Relaxed structures: Fm-3m Cu(111) on Amm2 La4O4Se3(010)

20 cells of Cu(111) on 1 of La4O4Se3(010), with [2-1-1] along [100]; the film is strained by +4.3% and −2.4% in the plane and −0.3% along its normal. The learned potential PET-MAD placed the film on the substrate, for up to three pairs of terminations. DFT then relaxed up to 6 Å on each side of the interface, with the rest of the substrate held and the rest of the film rigid, and the same atoms of each slab alone.

The interface (120 Cu, 36 La, 36 O and 27 Se atoms), relaxed in r2SCAN+rVV10:
219
Lattice="8.5344 0 0 0 13.1573 0 0 0 43.2" pbc="T T F"
La 0.006 12.529 7.226
O 8.532 5.401 7.316
Se 3.048 8.291 7.272
Se 5.515 8.283 7.277
La 2.049 4.405 7.412
La 6.482 4.397 7.414
O 2.186 11.994 7.372
O 6.359 11.989 7.373
O 4.268 4.882 7.472
Se 0.013 9.239 7.453
La 4.274 12.776 7.462
Se 0.011 2.255 8.764
Se 3.037 1.928 9.181
Se 5.521 1.923 9.182
La 8.53 6.732 9.249
La 4.266 6.461 9.334
La 2.053 10.538 9.302
La 6.491 10.536 9.3
O 0.003 11.895 9.34
O 2.047 5.435 9.362
O 6.482 5.431 9.364
O 4.271 11.6 9.357
O 8.533 5.408 11.333
La 0.001 13.124 11.305
La 2.017 4.146 11.371
La 6.515 4.146 11.372
O 4.265 5.027 11.38
Se 3.018 8.442 11.438
Se 5.523 8.439 11.44
Se 0.002 9.03 11.432
O 2.086 11.971 11.352
O 6.453 11.97 11.352
La 4.269 12.916 11.366
Se 3.024 1.865 13.38
Se 5.511 1.865 13.38
Se 0 2.5 13.38
O 2.08 5.397 13.38
O 6.454 5.397 13.38
La 4.267 6.339 13.38
La 0 6.579 13.38
La 2.019 10.715 13.38
La 6.515 10.715 13.38
O 4.267 11.626 13.38
O 0 12.015 13.38
La 0 0 15.426
La 2.019 4.137 15.426
La 6.515 4.137 15.426
O 4.267 5.048 15.426
O 0 5.436 15.426
Se 3.024 8.444 15.426
Se 5.511 8.444 15.426
Se 0 9.078 15.426
O 2.08 11.976 15.426
O 6.454 11.976 15.426
La 4.267 12.917 15.426
Se 3.024 1.865 17.472
Se 5.511 1.865 17.472
Se 0 2.5 17.472
O 2.08 5.397 17.472
O 6.454 5.397 17.472
La 4.267 6.339 17.472
La 0 6.579 17.472
La 2.019 10.715 17.472
La 6.515 10.715 17.472
O 4.267 11.626 17.472
O 0 12.015 17.472
La 2.018 4.173 19.482
La 6.517 4.175 19.483
O 4.268 5.082 19.494
O 0.001 5.461 19.536
O 2.086 11.924 19.542
O 6.452 11.926 19.543
La 4.267 12.874 19.499
La 0.003 13.111 19.515
Se 2.97 8.484 19.556
Se 5.565 8.484 19.558
Se 0.001 8.965 19.615
Se 2.963 1.898 21.446
Se 5.567 1.903 21.445
Se 8.531 2.361 21.537
O 2.054 5.388 21.499
O 6.483 5.395 21.502
O 0.005 11.928 21.521
La 4.268 6.376 21.603
O 4.268 11.585 21.563
La 0.004 6.565 21.697
La 2.051 10.689 21.672
La 6.487 10.692 21.665
O 4.268 4.783 23.297
La 2.09 4.108 23.43
La 6.446 4.111 23.432
La 4.273 13.091 23.421
O 2.157 12.2 23.491
O 6.385 12.203 23.477
La 0 13.118 23.482
O 0.002 5.186 23.626
Se 2.491 7.763 23.805
Se 6.029 7.756 23.845
Se 8.523 9.859 24.046
Cu 0.013 5.301 25.728
Cu 4.265 8.04 25.681
Cu 2.119 9.411 25.7
Cu 6.433 9.429 25.724
Cu 0.01 7.999 25.785
Cu 2.193 12.085 25.752
Cu 6.386 12.067 25.792
Cu 4.285 5.286 25.859
Cu 2.16 6.614 25.882
Cu 6.419 6.621 25.907
Cu 2.151 1.503 26.02
Cu 6.412 1.492 26.021
Cu 0.011 2.723 26.029
Cu 4.281 2.727 26.024
Cu 4.283 10.73 25.971
Cu 0.047 10.872 26.084
Cu 4.295 0.208 26.208
Cu 2.159 4.024 26.22
Cu 6.422 4.017 26.225
Cu 0.036 0.229 26.251
Cu 0.576 6.731 27.837
Cu 2.736 8.071 27.835
Cu 4.844 6.751 27.872
Cu 7.009 8.06 27.882
Cu 0.597 9.315 27.918
Cu 4.875 9.307 27.861
Cu 2.678 10.649 27.851
Cu 6.962 10.647 27.912
Cu 2.684 0.111 28.015
Cu 6.944 0.096 28.024
Cu 0.541 4.144 28.006
Cu 4.819 4.123 28.035
Cu 2.731 5.485 28.003
Cu 6.999 5.48 28.001
Cu 4.857 11.926 28.026
Cu 0.617 1.509 28.139
Cu 4.877 1.49 28.121
Cu 2.744 2.749 28.126
Cu 7.013 2.736 28.122
Cu 0.603 11.971 28.099
Cu 7.577 4.139 30.044
Cu 1.179 5.454 30.003
Cu 5.453 5.453 30.013
Cu 3.337 6.766 30.002
Cu 7.602 6.758 30.009
Cu 1.21 8.029 29.972
Cu 5.471 8.043 29.975
Cu 7.602 9.344 29.989
Cu 3.335 9.352 29.956
Cu 1.197 10.622 30.026
Cu 5.457 10.628 30.01
Cu 3.304 11.936 29.999
Cu 7.575 11.947 30.034
Cu 1.184 0.126 30.078
Cu 5.437 0.104 30.056
Cu 3.306 1.431 30.067
Cu 7.567 1.423 30.067
Cu 1.169 2.825 30.069
Cu 5.438 2.813 30.067
Cu 3.307 4.143 30.052
Cu 3.954 0.146 32.069
Cu 8.221 0.146 32.069
Cu 1.82 1.462 32.069
Cu 6.087 1.462 32.069
Cu 3.954 2.778 32.069
Cu 8.221 2.778 32.069
Cu 1.82 4.094 32.069
Cu 6.087 4.094 32.069
Cu 3.954 5.409 32.069
Cu 8.221 5.409 32.069
Cu 1.82 6.725 32.069
Cu 6.087 6.725 32.069
Cu 3.954 8.041 32.069
Cu 8.221 8.041 32.069
Cu 1.82 9.357 32.069
Cu 6.087 9.357 32.069
Cu 3.954 10.672 32.069
Cu 8.221 10.672 32.069
Cu 1.82 11.988 32.069
Cu 6.087 11.988 32.069
Cu 2.44 0.148 34.092
Cu 6.707 0.148 34.092
Cu 0.307 1.463 34.092
Cu 4.574 1.463 34.092
Cu 2.44 2.779 34.092
Cu 6.707 2.779 34.092
Cu 0.307 4.095 34.092
Cu 4.574 4.095 34.092
Cu 2.44 5.411 34.092
Cu 6.707 5.411 34.092
Cu 0.307 6.726 34.092
Cu 4.574 6.726 34.092
Cu 2.44 8.042 34.092
Cu 6.707 8.042 34.092
Cu 0.307 9.358 34.092
Cu 4.574 9.358 34.092
Cu 2.44 10.674 34.092
Cu 6.707 10.674 34.092
Cu 0.307 11.989 34.092
Cu 4.574 11.989 34.092
Cu 0.931 0.148 36.104
Cu 5.198 0.148 36.104
Cu 3.064 1.464 36.104
Cu 7.332 1.464 36.104
Cu 0.931 2.78 36.104
Cu 5.198 2.78 36.104
Cu 3.064 4.095 36.104
Cu 7.332 4.095 36.104
Cu 0.931 5.411 36.104
Cu 5.198 5.411 36.104
Cu 3.064 6.727 36.104
Cu 7.332 6.727 36.104
Cu 0.931 8.043 36.104
Cu 5.198 8.043 36.104
Cu 3.064 9.358 36.104
Cu 7.332 9.358 36.104
Cu 0.931 10.674 36.104
Cu 5.198 10.674 36.104
Cu 3.064 11.99 36.104
Cu 7.332 11.99 36.104

The slab of Amm2 La4O4Se3(010) alone (36 La, 36 O and 27 Se atoms), relaxed in r2SCAN+rVV10:
99
Lattice="8.5344 0 0 0 13.1573 0 0 0 30.24" pbc="T T F"
La 0.006 12.529 6.922
O 8.532 5.401 7.011
Se 3.048 8.291 6.968
Se 5.515 8.283 6.973
La 2.049 4.405 7.107
La 6.482 4.397 7.109
Se 0.013 9.239 7.148
O 2.186 11.994 7.068
O 6.359 11.989 7.069
O 4.268 4.882 7.168
La 4.274 12.776 7.158
Se 0.011 2.255 8.46
Se 3.037 1.928 8.877
Se 5.521 1.923 8.878
La 8.53 6.732 8.945
La 4.266 6.461 9.03
La 2.053 10.538 8.997
La 6.491 10.536 8.995
O 0.003 11.895 9.036
O 2.047 5.435 9.057
O 6.482 5.431 9.059
O 4.271 11.6 9.052
O 8.533 5.408 11.029
O 2.086 11.971 11.048
O 6.453 11.97 11.048
La 0.001 13.124 11
La 2.017 4.146 11.067
La 6.515 4.146 11.067
O 4.265 5.027 11.076
Se 3.018 8.442 11.134
Se 5.523 8.439 11.135
Se 0.002 9.03 11.127
La 4.269 12.916 11.062
Se 3.024 1.865 13.076
Se 5.511 1.865 13.076
Se 0 2.5 13.076
O 2.08 5.397 13.076
O 6.454 5.397 13.076
La 4.267 6.339 13.076
La 0 6.579 13.076
La 2.019 10.715 13.076
La 6.515 10.715 13.076
O 4.267 11.626 13.076
O 0 12.015 13.076
La 0 0 15.122
La 2.019 4.137 15.122
La 6.515 4.137 15.122
O 4.267 5.048 15.122
O 0 5.436 15.122
Se 3.024 8.444 15.122
Se 5.511 8.444 15.122
Se 0 9.078 15.122
O 2.08 11.976 15.122
O 6.454 11.976 15.122
La 4.267 12.917 15.122
Se 3.024 1.865 17.168
Se 5.511 1.865 17.168
Se 0 2.5 17.168
O 2.08 5.397 17.168
O 6.454 5.397 17.168
La 4.267 6.339 17.168
La 0 6.579 17.168
La 2.019 10.715 17.168
La 6.515 10.715 17.168
O 4.267 11.626 17.168
O 0 12.015 17.168
Se 2.974 8.445 19.133
Se 5.555 8.448 19.133
La 2.027 4.166 19.197
La 6.508 4.167 19.198
O 4.267 5.042 19.189
O 0 5.419 19.241
Se 8.531 8.989 19.15
O 2.091 11.961 19.211
O 6.445 11.961 19.212
La 4.268 12.904 19.205
La 0 13.1 19.247
O 2.054 5.422 21.239
O 6.481 5.423 21.24
La 4.266 6.471 21.25
O 4.27 11.611 21.238
O 0 11.91 21.245
La 2.047 10.547 21.292
La 6.492 10.544 21.294
Se 2.951 1.929 21.418
Se 5.606 1.933 21.427
La 0.001 6.71 21.366
Se 8.533 2.223 21.643
O 4.265 4.888 23.108
Se 0.009 9.187 23.146
La 4.27 12.798 23.115
La 2.066 4.342 23.162
La 6.466 4.354 23.169
O 2.167 12.027 23.213
O 6.369 12.021 23.216
O 0.003 5.303 23.285
Se 5.538 8.343 23.253
Se 3.018 8.355 23.252
La 0.002 12.631 23.313

The strained slab of Fm-3m Cu(111) alone (120 Cu atoms), relaxed in r2SCAN+rVV10:
120
Lattice="8.5344 0 0 0 13.1573 0 0 0 24" pbc="T T F"
Cu 4.238 0.135 6.918
Cu 8.505 0.135 6.918
Cu 2.104 1.451 6.918
Cu 6.371 1.451 6.918
Cu 4.238 2.767 6.918
Cu 8.505 2.767 6.918
Cu 2.104 4.083 6.918
Cu 6.371 4.083 6.918
Cu 4.238 5.398 6.918
Cu 8.505 5.398 6.918
Cu 2.104 6.714 6.918
Cu 6.371 6.714 6.918
Cu 4.238 8.03 6.918
Cu 8.505 8.03 6.918
Cu 2.104 9.346 6.918
Cu 6.371 9.346 6.918
Cu 4.238 10.661 6.918
Cu 8.505 10.661 6.918
Cu 2.104 11.977 6.918
Cu 6.371 11.977 6.918
Cu 2.72 0.136 8.936
Cu 6.987 0.136 8.936
Cu 0.587 1.451 8.936
Cu 4.854 1.451 8.936
Cu 2.72 2.767 8.936
Cu 6.987 2.767 8.936
Cu 0.587 4.083 8.936
Cu 4.854 4.083 8.936
Cu 2.72 5.399 8.936
Cu 6.987 5.399 8.936
Cu 0.587 6.714 8.936
Cu 4.854 6.714 8.936
Cu 2.72 8.03 8.936
Cu 6.987 8.03 8.936
Cu 0.587 9.346 8.936
Cu 4.854 9.346 8.936
Cu 2.72 10.662 8.936
Cu 6.987 10.662 8.936
Cu 0.587 11.977 8.936
Cu 4.854 11.977 8.936
Cu 1.19 0.135 10.967
Cu 5.457 0.135 10.967
Cu 3.324 1.451 10.967
Cu 7.591 1.451 10.967
Cu 1.19 2.767 10.967
Cu 5.457 2.767 10.967
Cu 3.324 4.083 10.967
Cu 7.591 4.083 10.967
Cu 1.19 5.398 10.967
Cu 5.457 5.398 10.967
Cu 3.324 6.714 10.967
Cu 7.591 6.714 10.967
Cu 1.19 8.03 10.967
Cu 5.457 8.03 10.967
Cu 3.324 9.346 10.967
Cu 7.591 9.346 10.967
Cu 1.19 10.661 10.967
Cu 5.457 10.661 10.967
Cu 3.324 11.977 10.967
Cu 7.591 11.977 10.967
Cu 3.958 0.135 13.007
Cu 8.226 0.135 13.007
Cu 1.825 1.451 13.007
Cu 6.092 1.451 13.007
Cu 3.958 2.767 13.007
Cu 8.226 2.767 13.007
Cu 1.825 4.082 13.007
Cu 6.092 4.082 13.007
Cu 3.958 5.398 13.007
Cu 8.226 5.398 13.007
Cu 1.825 6.714 13.007
Cu 6.092 6.714 13.007
Cu 3.958 8.03 13.007
Cu 8.226 8.03 13.007
Cu 1.825 9.345 13.007
Cu 6.092 9.345 13.007
Cu 3.958 10.661 13.007
Cu 8.226 10.661 13.007
Cu 1.825 11.977 13.007
Cu 6.092 11.977 13.007
Cu 2.445 0.136 15.03
Cu 6.712 0.136 15.03
Cu 0.311 1.452 15.03
Cu 4.579 1.452 15.03
Cu 2.445 2.768 15.03
Cu 6.712 2.768 15.03
Cu 0.311 4.084 15.03
Cu 4.579 4.084 15.03
Cu 2.445 5.399 15.03
Cu 6.712 5.399 15.03
Cu 0.311 6.715 15.03
Cu 4.579 6.715 15.03
Cu 2.445 8.031 15.03
Cu 6.712 8.031 15.03
Cu 0.311 9.347 15.03
Cu 4.579 9.347 15.03
Cu 2.445 10.662 15.03
Cu 6.712 10.662 15.03
Cu 0.311 11.978 15.03
Cu 4.579 11.978 15.03
Cu 0.935 0.137 17.042
Cu 5.203 0.137 17.042
Cu 3.069 1.453 17.042
Cu 7.336 1.453 17.042
Cu 0.935 2.768 17.042
Cu 5.203 2.768 17.042
Cu 3.069 4.084 17.042
Cu 7.336 4.084 17.042
Cu 0.935 5.4 17.042
Cu 5.203 5.4 17.042
Cu 3.069 6.716 17.042
Cu 7.336 6.716 17.042
Cu 0.935 8.031 17.042
Cu 5.203 8.031 17.042
Cu 3.069 9.347 17.042
Cu 7.336 9.347 17.042
Cu 0.935 10.663 17.042
Cu 5.203 10.663 17.042
Cu 3.069 11.979 17.042
Cu 7.336 11.979 17.042
